Relaxed structures from a DFT study of these cases:
- MoO2Cl2 adsorbed on a full inhibitor layer of pyrrole (bound by pyrrole → C4H4N* + ½ H2; 3.9 per nm²) on bare TiN(100)
- the reaction [C4H4N]* + MoO2Cl2 → Cl* + [C4H4N]MoO2Cl* at a full inhibitor layer of pyrrole (bound by pyrrole → C4H4N* + ½ H2; 3.9 per nm²) on bare TiN(100)
- MoO2Cl2 adsorbed on a full inhibitor layer of pyrrole (bound by pyrrole → C4H4N* + ½ H2; 3.9 per nm²), less one molecule per cell, on bare TiN(100)
- the reaction [C4H4N]* + MoO2Cl2 → Cl* + [C4H4N]MoO2Cl* at a full inhibitor layer of pyrrole (bound by pyrrole → C4H4N* + ½ H2; 3.9 per nm²), less one molecule per cell, on bare TiN(100)

They can include metastable forms and reference structures, such as a clean host or a free molecule. Learned potentials proposed many of the starting structures, and made any amorphous part.

A slab (C28Cl2H28MoN87O2Ti80), relaxed in r2SCAN+rVV10 with the first 80 atoms held:
228
Lattice="13.3585 0 0 0 13.3585 0 0 0 25" pbc="T T F"
N 0 0 6
N 6.679 0 6
Ti 4.676 0.668 6
Ti 11.355 0.668 6
N 2.672 1.336 6
N 9.351 1.336 6
Ti 0.668 2.004 6
Ti 7.347 2.004 6
N 5.343 2.672 6
N 12.023 2.672 6
Ti 3.34 3.34 6
Ti 10.019 3.34 6
N 1.336 4.008 6
N 8.015 4.008 6
Ti 6.011 4.676 6
Ti 12.691 4.676 6
N 4.008 5.343 6
N 10.687 5.343 6
Ti 2.004 6.011 6
Ti 8.683 6.011 6
N 0 6.679 6
N 6.679 6.679 6
Ti 4.676 7.347 6
Ti 11.355 7.347 6
N 2.672 8.015 6
N 9.351 8.015 6
Ti 0.668 8.683 6
Ti 7.347 8.683 6
N 5.343 9.351 6
N 12.023 9.351 6
Ti 3.34 10.019 6
Ti 10.019 10.019 6
N 1.336 10.687 6
N 8.015 10.687 6
Ti 6.011 11.355 6
Ti 12.691 11.355 6
N 4.008 12.023 6
N 10.687 12.023 6
Ti 2.004 12.691 6
Ti 8.683 12.691 6
Ti 0 0 8.112
Ti 6.679 0 8.112
N 4.676 0.668 8.112
N 11.355 0.668 8.112
Ti 2.672 1.336 8.112
Ti 9.351 1.336 8.112
N 0.668 2.004 8.112
N 7.347 2.004 8.112
Ti 5.343 2.672 8.112
Ti 12.023 2.672 8.112
N 3.34 3.34 8.112
N 10.019 3.34 8.112
Ti 1.336 4.008 8.112
Ti 8.015 4.008 8.112
N 6.011 4.676 8.112
N 12.691 4.676 8.112
Ti 4.008 5.343 8.112
Ti 10.687 5.343 8.112
N 2.004 6.011 8.112
N 8.683 6.011 8.112
Ti 0 6.679 8.112
Ti 6.679 6.679 8.112
N 4.676 7.347 8.112
N 11.355 7.347 8.112
Ti 2.672 8.015 8.112
Ti 9.351 8.015 8.112
N 0.668 8.683 8.112
N 7.347 8.683 8.112
Ti 5.343 9.351 8.112
Ti 12.023 9.351 8.112
N 3.34 10.019 8.112
N 10.019 10.019 8.112
Ti 1.336 10.687 8.112
Ti 8.015 10.687 8.112
N 6.011 11.355 8.112
N 12.691 11.355 8.112
Ti 4.008 12.023 8.112
Ti 10.687 12.023 8.112
N 2.004 12.691 8.112
N 8.683 12.691 8.112
Ti 4.664 0.691 10.243
Ti 11.35 0.656 10.229
Ti 0.679 2.007 10.21
Ti 7.34 1.994 10.229
N 12.02 2.678 10.242
Ti 3.347 3.328 10.225
Ti 9.999 3.314 10.24
N 8.011 4.002 10.246
Ti 6.003 4.635 10.232
Ti 12.682 4.707 10.222
N 4.009 5.35 10.243
Ti 1.987 6.02 10.207
Ti 8.688 6.021 10.194
Ti 4.696 7.381 10.234
Ti 11.362 7.364 10.224
N 2.671 8.015 10.25
Ti 0.654 8.693 10.236
Ti 7.358 8.702 10.226
Ti 3.335 10.018 10.228
Ti 10.019 10.029 10.234
Ti 12.707 11.353 10.232
N 10.7 12.023 10.245
Ti 1.994 12.68 10.22
Ti 8.699 12.691 10.246
N 6.672 13.342 10.246
N 0.001 0.006 10.255
N 2.666 1.334 10.259
N 9.347 1.33 10.261
N 5.339 2.663 10.255
N 1.335 4.019 10.255
N 10.679 5.341 10.252
N 6.679 6.672 10.254
N 13.354 6.691 10.252
N 9.355 8.016 10.263
N 5.348 9.348 10.26
N 12.022 9.361 10.266
N 1.338 10.683 10.258
N 8.021 10.69 10.262
Ti 6.017 11.309 10.251
N 4.013 12.023 10.26
N 0.656 2.078 12.244
Ti 12.022 2.666 12.232
Ti 4.018 5.331 12.232
N 8.663 5.966 12.203
N 2.013 12.691 12.243
Ti 6.662 13.345 12.232
N 11.379 0.699 12.317
Ti 2.655 1.373 12.339
N 7.327 1.99 12.316
N 3.318 3.355 12.342
Ti 7.999 3.997 12.26
Ti 1.324 4.053 12.289
N 12.662 4.683 12.324
Ti 10.653 5.337 12.296
N 2.035 6.019 12.27
Ti 6.699 6.659 12.271
N 4.675 7.326 12.341
N 11.36 7.35 12.295
Ti 2.666 8.005 12.257
N 0.664 8.694 12.342
N 7.363 8.667 12.305
N 3.342 9.996 12.287
N 10.031 10.013 12.257
N 12.734 11.369 12.342
Ti 3.988 12.003 12.286
N 8.685 12.683 12.288
N 4.662 0.652 12.371
N 10.008 3.33 12.395
N 6.007 4.673 12.364
Ti 13.331 6.68 12.418
Ti 9.361 8.003 12.409
Ti 12.011 9.36 12.397
N 6.006 11.345 12.394
Ti 10.738 12.083 12.354
Ti 0.047 13.356 12.401
Ti 9.328 1.349 12.461
Ti 5.329 2.658 12.489
Ti 5.361 9.323 12.486
Ti 1.33 10.685 12.5
Ti 8.05 10.655 12.465
N 0.566 0.45 14.357
N 0.302 6.442 14.433
N 9.264 7.328 14.4
O 8.387 10.563 14.379
O 10.95 12.263 14.385
H 2.695 0.212 14.479
N 9.098 1.042 14.517
N 5.251 2.644 14.526
N 5.364 9.152 14.529
H 3.835 10.691 14.457
N 1.695 10.886 14.497
C 1.861 0.898 14.613
H 0.126 4.309 14.625
H 7.569 12.882 14.575
C 10.081 6.254 14.701
H 11.161 6.37 14.682
C 0.717 5.186 14.846
C 8.007 6.983 14.806
H 4.474 7.215 14.772
H 7.209 7.713 14.778
Cl 11.548 9.398 14.794
H 5.059 4.742 14.921
H 0.985 8.406 14.944
C 2.992 11.157 14.934
H 5.371 0.549 14.966
H 12.04 1.024 15.087
C 13.101 1.211 15.11
C 1.128 7.342 15.061
H 6.226 11.008 15.133
C 8.432 13.314 15.064
C 5.111 3.746 15.339
C 9.327 5.24 15.294
C 4.926 8.06 15.263
Mo 9.762 11.32 15.27
C 5.322 1.552 15.365
H 10.465 2.432 15.352
C 7.998 5.699 15.355
H 13.158 11.193 15.409
C 9.829 1.58 15.541
C 5.866 10.046 15.452
C 0.867 11.246 15.523
C 1.819 1.91 15.576
H 9.703 4.321 15.714
C 1.774 5.302 15.739
H 7.161 5.191 15.808
C 0.469 2.115 15.889
C 2.032 6.679 15.877
H 2.688 2.373 16.02
C 2.953 11.644 16.231
H 2.275 4.497 16.25
C 8.766 13.171 16.43
H 2.759 7.151 16.515
H 0.065 2.81 16.611
C 5.17 8.256 16.601
C 1.599 11.7 16.606
C 9.681 0.877 16.712
C 5.249 1.954 16.679
C 5.105 3.367 16.664
C 5.777 9.532 16.722
H 3.814 11.884 16.837
H 8.202 12.619 17.169
H 4.949 7.564 17.4
Cl 9.991 10.524 17.428
H 5.275 1.312 17.546
H 5.017 4.023 17.517
H 1.19 12.036 17.546
H 6.101 10.016 17.632
H 10.164 1.077 17.655

A slab (C28Cl2H28MoN87O2Ti80), relaxed in r2SCAN+rVV10 with the first 80 atoms held:
228
Lattice="13.3585 0 0 0 13.3585 0 0 0 25" pbc="T T F"
N 0 0 6
N 6.679 0 6
Ti 4.676 0.668 6
Ti 11.355 0.668 6
N 2.672 1.336 6
N 9.351 1.336 6
Ti 0.668 2.004 6
Ti 7.347 2.004 6
N 5.343 2.672 6
N 12.023 2.672 6
Ti 3.34 3.34 6
Ti 10.019 3.34 6
N 1.336 4.008 6
N 8.015 4.008 6
Ti 6.011 4.676 6
Ti 12.691 4.676 6
N 4.008 5.343 6
N 10.687 5.343 6
Ti 2.004 6.011 6
Ti 8.683 6.011 6
N 0 6.679 6
N 6.679 6.679 6
Ti 4.676 7.347 6
Ti 11.355 7.347 6
N 2.672 8.015 6
N 9.351 8.015 6
Ti 0.668 8.683 6
Ti 7.347 8.683 6
N 5.343 9.351 6
N 12.023 9.351 6
Ti 3.34 10.019 6
Ti 10.019 10.019 6
N 1.336 10.687 6
N 8.015 10.687 6
Ti 6.011 11.355 6
Ti 12.691 11.355 6
N 4.008 12.023 6
N 10.687 12.023 6
Ti 2.004 12.691 6
Ti 8.683 12.691 6
Ti 0 0 8.112
Ti 6.679 0 8.112
N 4.676 0.668 8.112
N 11.355 0.668 8.112
Ti 2.672 1.336 8.112
Ti 9.351 1.336 8.112
N 0.668 2.004 8.112
N 7.347 2.004 8.112
Ti 5.343 2.672 8.112
Ti 12.023 2.672 8.112
N 3.34 3.34 8.112
N 10.019 3.34 8.112
Ti 1.336 4.008 8.112
Ti 8.015 4.008 8.112
N 6.011 4.676 8.112
N 12.691 4.676 8.112
Ti 4.008 5.343 8.112
Ti 10.687 5.343 8.112
N 2.004 6.011 8.112
N 8.683 6.011 8.112
Ti 0 6.679 8.112
Ti 6.679 6.679 8.112
N 4.676 7.347 8.112
N 11.355 7.347 8.112
Ti 2.672 8.015 8.112
Ti 9.351 8.015 8.112
N 0.668 8.683 8.112
N 7.347 8.683 8.112
Ti 5.343 9.351 8.112
Ti 12.023 9.351 8.112
N 3.34 10.019 8.112
N 10.019 10.019 8.112
Ti 1.336 10.687 8.112
Ti 8.015 10.687 8.112
N 6.011 11.355 8.112
N 12.691 11.355 8.112
Ti 4.008 12.023 8.112
Ti 10.687 12.023 8.112
N 2.004 12.691 8.112
N 8.683 12.691 8.112
Ti 4.682 0.694 10.248
Ti 11.357 0.652 10.222
Ti 0.661 2.014 10.219
Ti 7.331 1.999 10.216
N 5.336 2.67 10.25
Ti 3.345 3.339 10.221
Ti 10.017 3.305 10.235
N 8.018 4.005 10.245
Ti 6.003 4.639 10.223
Ti 12.685 4.682 10.222
N 4.012 5.353 10.244
Ti 1.994 6.011 10.198
Ti 8.688 6.021 10.21
N 0.003 6.682 10.243
N 6.68 6.674 10.25
Ti 4.693 7.381 10.236
Ti 11.367 7.36 10.209
N 2.675 8.016 10.248
N 9.354 8.011 10.25
Ti 0.668 8.696 10.215
Ti 7.353 8.702 10.22
Ti 3.336 10.027 10.228
Ti 6.005 11.327 10.24
Ti 12.701 11.348 10.227
Ti 1.983 12.679 10.23
Ti 8.694 12.688 10.236
N 13.357 0.001 10.26
N 2.666 1.335 10.254
N 9.345 1.326 10.251
N 12.02 2.668 10.257
N 1.336 4.015 10.253
N 10.682 5.336 10.25
N 5.343 9.353 10.255
N 12.028 9.354 10.257
Ti 10.023 10.012 10.259
N 1.34 10.69 10.258
N 8.018 10.689 10.261
N 4.007 12.034 10.257
N 10.692 12.015 10.264
N 6.676 13.35 10.264
Ti 8.005 3.988 12.25
Ti 4.019 5.338 12.241
N 2.045 6.021 12.247
Ti 6.678 0.027 12.297
N 11.334 0.659 12.272
Ti 2.659 1.369 12.264
N 7.307 2.022 12.267
N 0.685 2.063 12.261
Ti 12.028 2.661 12.302
N 3.313 3.361 12.314
Ti 1.331 4.055 12.309
N 6.017 4.682 12.344
N 12.662 4.667 12.315
Ti 10.666 5.333 12.266
N 8.679 5.985 12.294
Ti 6.7 6.671 12.252
N 11.374 7.324 12.265
Ti 2.666 8.006 12.255
N 0.685 8.682 12.327
N 7.351 8.659 12.279
N 3.342 10.014 12.296
N 10.039 10.004 12.307
N 12.722 11.359 12.332
Ti 4.002 12.031 12.272
N 1.997 12.723 12.316
N 8.683 12.676 12.296
N 4.664 0.675 12.392
Ti 9.344 1.328 12.417
N 10.014 3.329 12.375
Ti 13.343 6.65 12.39
N 4.678 7.335 12.352
Ti 9.365 7.996 12.38
Ti 12.116 9.311 12.412
Ti 7.945 10.694 12.402
N 6.003 11.358 12.387
Ti 10.69 12.017 12.408
Ti 0.007 13.356 12.418
Ti 5.327 2.676 12.488
Ti 5.336 9.325 12.493
Ti 1.35 10.705 12.503
O 11.741 9.283 14.261
O 8.334 10.439 14.263
N 13.292 0.604 14.382
N 8.887 1.269 14.4
N 0.35 6.358 14.406
N 5.134 2.849 14.507
H 0.197 4.217 14.523
N 5.379 9.23 14.525
N 1.629 10.812 14.506
H 3.78 10.907 14.525
H 11.329 1.452 14.624
N 9.413 7.739 14.567
Mo 10.018 9.835 14.619
C 0.821 5.083 14.695
H 7.987 12.692 14.662
C 12.388 1.575 14.8
H 5.759 4.874 14.804
H 11.367 6.863 14.824
H 4.587 7.258 14.803
Cl 10.795 12.115 14.837
H 1.945 0.183 14.929
H 9.444 3.247 14.919
C 10.302 6.723 14.934
C 7.988 0.372 14.957
H 4.364 0.919 15.021
C 1.209 7.225 15.026
C 8.158 7.346 15.028
H 7.33 8.032 14.963
H 1.039 8.294 14.995
C 2.865 11.14 15.046
C 1.092 0.838 15.056
H 6.198 11.126 15.091
C 8.832 2.397 15.171
C 5.311 4 15.247
C 4.995 8.132 15.28
C 4.571 1.926 15.355
C 5.858 10.16 15.426
H 13.03 10.757 15.355
C 1.948 5.158 15.503
C 0.717 10.939 15.527
C 9.612 5.725 15.577
C 8.246 6.115 15.631
C 2.194 6.526 15.716
C 12.98 2.354 15.793
C 0.941 1.902 15.939
H 2.503 4.324 15.902
H 10.057 4.852 16.03
C 7.423 0.929 16.095
H 7.438 5.575 16.099
C 7.957 2.223 16.232
H 2.957 6.967 16.334
H 12.491 3.128 16.366
C 2.727 11.455 16.383
C 4.892 3.8 16.545
H 1.692 2.273 16.616
C 4.415 2.468 16.615
C 5.238 8.364 16.613
C 5.796 9.665 16.706
C 1.353 11.322 16.69
H 6.728 0.442 16.76
Cl 9.962 9.663 16.915
H 7.731 2.941 17.003
H 3.533 11.694 17.059
H 4.922 4.526 17.345
H 5.049 7.682 17.428
H 4.027 1.958 17.483
H 6.118 10.175 17.6
H 0.877 11.478 17.645

A slab (C28Cl2H28MoN87O2Ti80), relaxed in r2SCAN+rVV10 with the first 80 atoms held:
228
Lattice="13.3585 0 0 0 13.3585 0 0 0 25" pbc="T T F"
N 0 0 6
N 6.679 0 6
Ti 4.676 0.668 6
Ti 11.355 0.668 6
N 2.672 1.336 6
N 9.351 1.336 6
Ti 0.668 2.004 6
Ti 7.347 2.004 6
N 5.343 2.672 6
N 12.023 2.672 6
Ti 3.34 3.34 6
Ti 10.019 3.34 6
N 1.336 4.008 6
N 8.015 4.008 6
Ti 6.011 4.676 6
Ti 12.691 4.676 6
N 4.008 5.343 6
N 10.687 5.343 6
Ti 2.004 6.011 6
Ti 8.683 6.011 6
N 0 6.679 6
N 6.679 6.679 6
Ti 4.676 7.347 6
Ti 11.355 7.347 6
N 2.672 8.015 6
N 9.351 8.015 6
Ti 0.668 8.683 6
Ti 7.347 8.683 6
N 5.343 9.351 6
N 12.023 9.351 6
Ti 3.34 10.019 6
Ti 10.019 10.019 6
N 1.336 10.687 6
N 8.015 10.687 6
Ti 6.011 11.355 6
Ti 12.691 11.355 6
N 4.008 12.023 6
N 10.687 12.023 6
Ti 2.004 12.691 6
Ti 8.683 12.691 6
Ti 0 0 8.112
Ti 6.679 0 8.112
N 4.676 0.668 8.112
N 11.355 0.668 8.112
Ti 2.672 1.336 8.112
Ti 9.351 1.336 8.112
N 0.668 2.004 8.112
N 7.347 2.004 8.112
Ti 5.343 2.672 8.112
Ti 12.023 2.672 8.112
N 3.34 3.34 8.112
N 10.019 3.34 8.112
Ti 1.336 4.008 8.112
Ti 8.015 4.008 8.112
N 6.011 4.676 8.112
N 12.691 4.676 8.112
Ti 4.008 5.343 8.112
Ti 10.687 5.343 8.112
N 2.004 6.011 8.112
N 8.683 6.011 8.112
Ti 0 6.679 8.112
Ti 6.679 6.679 8.112
N 4.676 7.347 8.112
N 11.355 7.347 8.112
Ti 2.672 8.015 8.112
Ti 9.351 8.015 8.112
N 0.668 8.683 8.112
N 7.347 8.683 8.112
Ti 5.343 9.351 8.112
Ti 12.023 9.351 8.112
N 3.34 10.019 8.112
N 10.019 10.019 8.112
Ti 1.336 10.687 8.112
Ti 8.015 10.687 8.112
N 6.011 11.355 8.112
N 12.691 11.355 8.112
Ti 4.008 12.023 8.112
Ti 10.687 12.023 8.112
N 2.004 12.691 8.112
N 8.683 12.691 8.112
Ti 4.664 0.693 10.242
Ti 11.35 0.656 10.229
Ti 0.68 2.009 10.211
Ti 7.341 1.994 10.228
N 12.02 2.678 10.242
Ti 3.346 3.329 10.226
Ti 9.998 3.314 10.239
N 8.011 4.002 10.246
Ti 6.003 4.634 10.232
Ti 12.682 4.707 10.222
N 4.009 5.35 10.244
Ti 1.988 6.019 10.206
Ti 8.688 6.02 10.194
Ti 4.695 7.382 10.234
Ti 11.362 7.364 10.223
N 2.67 8.015 10.249
Ti 0.654 8.694 10.236
Ti 7.358 8.702 10.226
Ti 3.334 10.019 10.227
Ti 10.019 10.029 10.234
Ti 12.707 11.353 10.232
N 10.7 12.023 10.245
Ti 1.992 12.68 10.22
Ti 8.7 12.691 10.245
N 6.672 13.342 10.246
N 0.001 0.007 10.255
N 2.666 1.334 10.26
N 9.347 1.329 10.261
N 5.339 2.663 10.255
N 1.334 4.019 10.255
N 10.678 5.341 10.252
N 6.679 6.672 10.254
N 13.355 6.692 10.254
N 9.355 8.016 10.262
N 5.347 9.348 10.259
N 12.022 9.362 10.265
N 1.338 10.683 10.257
N 8.021 10.69 10.262
Ti 6.018 11.309 10.251
N 4.013 12.024 10.258
N 0.657 2.08 12.246
Ti 12.021 2.667 12.231
Ti 4.018 5.331 12.232
N 8.659 5.967 12.206
N 2.014 12.69 12.244
Ti 6.664 13.346 12.232
N 11.38 0.7 12.317
Ti 2.654 1.374 12.342
N 7.328 1.99 12.314
N 3.318 3.356 12.344
Ti 7.998 3.996 12.259
Ti 1.325 4.055 12.294
N 12.659 4.683 12.322
Ti 10.651 5.336 12.299
N 2.036 6.021 12.265
Ti 6.698 6.661 12.268
N 4.675 7.327 12.341
N 11.361 7.349 12.294
Ti 2.667 8.005 12.256
N 0.664 8.693 12.341
N 7.363 8.667 12.305
N 3.341 9.998 12.289
N 10.031 10.013 12.258
N 12.733 11.369 12.342
Ti 3.99 12.004 12.28
N 8.685 12.682 12.289
N 4.662 0.652 12.368
N 10.008 3.331 12.395
N 6.007 4.673 12.366
Ti 13.329 6.679 12.414
Ti 9.364 8.002 12.409
Ti 12.011 9.361 12.401
N 6.006 11.346 12.394
Ti 10.738 12.083 12.355
Ti 0.046 13.357 12.4
Ti 9.328 1.347 12.462
Ti 5.328 2.657 12.489
Ti 5.361 9.324 12.486
Ti 1.33 10.686 12.506
Ti 8.048 10.655 12.463
N 0.565 0.453 14.358
N 0.308 6.415 14.43
N 9.295 7.328 14.397
O 8.384 10.564 14.38
O 10.948 12.262 14.383
H 2.69 0.192 14.482
N 9.098 1.042 14.514
N 5.26 2.619 14.525
N 5.373 9.153 14.529
H 3.813 10.663 14.474
N 1.675 10.881 14.503
C 1.864 0.886 14.618
H 0.165 4.277 14.608
H 7.564 12.886 14.583
C 10.089 6.236 14.694
H 11.172 6.328 14.668
C 0.755 5.16 14.813
C 8.038 7.022 14.828
H 4.52 7.2 14.771
H 7.258 7.77 14.796
Cl 11.559 9.395 14.79
H 5.331 0.517 14.941
H 5.127 4.716 14.943
H 0.969 8.382 14.954
C 2.972 11.126 14.957
H 12.042 1.037 15.09
C 13.106 1.213 15.117
C 1.133 7.318 15.053
H 6.208 11.021 15.133
C 8.434 13.313 15.066
H 10.457 2.441 15.345
C 9.318 5.249 15.313
C 4.957 8.052 15.263
Mo 9.753 11.329 15.273
C 5.317 1.517 15.351
C 5.163 3.716 15.352
C 8.004 5.745 15.391
H 13.134 11.222 15.394
C 9.825 1.586 15.536
C 5.864 10.053 15.451
C 0.842 11.253 15.521
C 1.829 1.887 15.595
H 9.675 4.324 15.736
C 1.831 5.281 15.683
C 2.069 6.659 15.836
C 0.481 2.102 15.907
H 7.162 5.265 15.863
H 2.701 2.335 16.047
H 2.358 4.477 16.17
C 2.928 11.61 16.254
C 8.765 13.179 16.435
H 2.801 7.136 16.466
H 0.082 2.794 16.634
C 5.202 8.25 16.6
C 1.57 11.691 16.613
C 9.678 0.89 16.711
C 5.277 1.906 16.671
C 5.17 3.322 16.673
C 5.786 9.537 16.721
H 3.786 11.833 16.869
H 8.2 12.633 17.177
H 4.995 7.554 17.399
Cl 9.99 10.528 17.428
H 5.301 1.253 17.53
H 5.112 3.97 17.534
H 1.157 12.033 17.549
H 6.104 10.024 17.63
H 10.161 1.096 17.653

A slab (C28Cl2H28MoN87O2Ti80, net moment 1.7 μB), relaxed in r2SCAN+rVV10 with the first 80 atoms held:
228
Lattice="13.3585 0 0 0 13.3585 0 0 0 25" pbc="T T F"
N 0 0 6
N 6.679 0 6
Ti 4.676 0.668 6
Ti 11.355 0.668 6
N 2.672 1.336 6
N 9.351 1.336 6
Ti 0.668 2.004 6
Ti 7.347 2.004 6
N 5.343 2.672 6
N 12.023 2.672 6
Ti 3.34 3.34 6
Ti 10.019 3.34 6
N 1.336 4.008 6
N 8.015 4.008 6
Ti 6.011 4.676 6
Ti 12.691 4.676 6
N 4.008 5.343 6
N 10.687 5.343 6
Ti 2.004 6.011 6
Ti 8.683 6.011 6
N 0 6.679 6
N 6.679 6.679 6
Ti 4.676 7.347 6
Ti 11.355 7.347 6
N 2.672 8.015 6
N 9.351 8.015 6
Ti 0.668 8.683 6
Ti 7.347 8.683 6
N 5.343 9.351 6
N 12.023 9.351 6
Ti 3.34 10.019 6
Ti 10.019 10.019 6
N 1.336 10.687 6
N 8.015 10.687 6
Ti 6.011 11.355 6
Ti 12.691 11.355 6
N 4.008 12.023 6
N 10.687 12.023 6
Ti 2.004 12.691 6
Ti 8.683 12.691 6
Ti 0 0 8.112
Ti 6.679 0 8.112
N 4.676 0.668 8.112
N 11.355 0.668 8.112
Ti 2.672 1.336 8.112
Ti 9.351 1.336 8.112
N 0.668 2.004 8.112
N 7.347 2.004 8.112
Ti 5.343 2.672 8.112
Ti 12.023 2.672 8.112
N 3.34 3.34 8.112
N 10.019 3.34 8.112
Ti 1.336 4.008 8.112
Ti 8.015 4.008 8.112
N 6.011 4.676 8.112
N 12.691 4.676 8.112
Ti 4.008 5.343 8.112
Ti 10.687 5.343 8.112
N 2.004 6.011 8.112
N 8.683 6.011 8.112
Ti 0 6.679 8.112
Ti 6.679 6.679 8.112
N 4.676 7.347 8.112
N 11.355 7.347 8.112
Ti 2.672 8.015 8.112
Ti 9.351 8.015 8.112
N 0.668 8.683 8.112
N 7.347 8.683 8.112
Ti 5.343 9.351 8.112
Ti 12.023 9.351 8.112
N 3.34 10.019 8.112
N 10.019 10.019 8.112
Ti 1.336 10.687 8.112
Ti 8.015 10.687 8.112
N 6.011 11.355 8.112
N 12.691 11.355 8.112
Ti 4.008 12.023 8.112
Ti 10.687 12.023 8.112
N 2.004 12.691 8.112
N 8.683 12.691 8.112
Ti 4.665 0.694 10.243
Ti 11.351 0.653 10.219
Ti 0.681 2.009 10.211
Ti 7.34 1.997 10.227
N 12.019 2.676 10.244
Ti 3.346 3.33 10.225
Ti 9.999 3.317 10.241
N 8.011 4.003 10.244
Ti 6.003 4.634 10.232
Ti 12.683 4.706 10.222
N 10.679 5.341 10.249
N 4.009 5.351 10.244
Ti 1.988 6.019 10.206
Ti 8.687 6.02 10.191
Ti 4.695 7.382 10.236
Ti 11.361 7.36 10.224
N 2.672 8.015 10.249
Ti 0.657 8.693 10.237
Ti 7.359 8.703 10.225
Ti 3.334 10.018 10.227
Ti 10.018 10.032 10.228
Ti 6.019 11.308 10.246
Ti 12.707 11.355 10.227
Ti 1.993 12.679 10.218
Ti 8.7 12.687 10.236
N 6.673 13.343 10.243
N 0.002 0.008 10.252
N 2.667 1.334 10.26
N 9.347 1.33 10.264
N 5.338 2.664 10.255
N 1.335 4.019 10.255
N 6.678 6.673 10.254
N 13.355 6.691 10.253
N 9.356 8.017 10.263
N 5.347 9.348 10.26
N 12.021 9.36 10.267
N 1.337 10.683 10.257
N 8.02 10.689 10.266
N 4.014 12.024 10.258
N 10.699 12.024 10.26
N 0.656 2.079 12.246
Ti 12.022 2.671 12.231
Ti 4.018 5.333 12.233
N 8.662 5.968 12.199
N 2.017 12.687 12.244
Ti 6.66 13.348 12.226
N 11.375 0.698 12.315
Ti 2.655 1.374 12.34
N 7.328 1.992 12.315
N 3.317 3.356 12.342
Ti 7.999 3.999 12.259
Ti 1.325 4.053 12.294
N 12.66 4.681 12.323
Ti 10.652 5.335 12.295
N 2.036 6.02 12.267
Ti 6.697 6.658 12.269
N 4.677 7.329 12.346
N 11.361 7.348 12.297
Ti 2.666 8.005 12.258
N 0.663 8.693 12.343
N 7.366 8.667 12.303
N 3.34 10.001 12.293
N 10.034 10.009 12.25
N 12.736 11.369 12.33
Ti 3.986 12.007 12.274
N 8.682 12.682 12.274
N 4.662 0.652 12.371
Ti 9.321 1.361 12.437
N 10.007 3.33 12.396
N 6.006 4.674 12.364
Ti 13.33 6.676 12.413
Ti 9.361 7.991 12.406
Ti 12.011 9.355 12.376
N 6.012 11.348 12.387
Ti 10.737 12.093 12.441
Ti 0.05 13.354 12.391
Ti 5.328 2.659 12.489
Ti 5.365 9.328 12.486
Ti 1.333 10.683 12.51
Ti 8.059 10.655 12.499
N 0.57 0.433 14.348
O 10.86 12.185 14.334
N 0.307 6.424 14.432
N 9.265 7.309 14.401
O 8.395 10.561 14.373
H 2.697 0.2 14.489
N 9.033 1.073 14.542
N 5.238 2.64 14.526
N 5.378 9.181 14.53
H 3.786 10.655 14.505
N 1.647 10.871 14.507
H 7.532 12.905 14.492
C 1.86 0.882 14.62
H 0.144 4.288 14.617
C 10.076 6.226 14.688
H 11.157 6.336 14.672
C 0.739 5.167 14.824
C 8.007 6.964 14.803
H 4.512 7.237 14.787
H 7.212 7.698 14.782
Cl 11.522 9.357 14.832
H 5.072 4.74 14.92
H 0.988 8.387 14.948
H 5.323 0.544 14.966
C 2.937 11.102 14.987
C 8.304 0.053 15.051
H 12.034 0.985 15.064
C 13.093 1.182 15.099
C 1.139 7.322 15.053
H 6.217 11.054 15.12
C 5.11 3.744 15.339
C 9.317 5.206 15.265
C 7.991 5.673 15.334
C 4.948 8.092 15.273
C 5.288 1.547 15.365
H 10.516 2.328 15.418
C 5.864 10.091 15.446
Mo 9.794 11.151 15.381
H 13.092 11.228 15.361
C 0.797 11.246 15.511
C 9.839 1.503 15.575
C 1.802 1.885 15.594
H 9.686 4.274 15.663
C 1.814 5.282 15.696
H 7.152 5.162 15.781
C 2.066 6.658 15.842
C 0.449 2.083 15.893
H 2.665 2.344 16.054
H 2.331 4.475 16.189
C 2.872 11.582 16.283
C 8.67 13.12 16.375
H 2.802 7.13 16.471
H 0.035 2.77 16.617
C 5.183 8.304 16.61
C 1.507 11.672 16.618
C 9.667 0.741 16.702
C 5.218 1.95 16.679
C 5.096 3.364 16.664
C 5.772 9.59 16.721
H 3.72 11.797 16.914
H 8.084 12.548 17.08
H 4.965 7.619 17.415
H 5.233 1.307 17.546
H 5.015 4.022 17.517
H 1.079 12.014 17.547
H 10.179 0.847 17.645
H 6.081 10.088 17.628
Cl 10.09 10.541 17.585
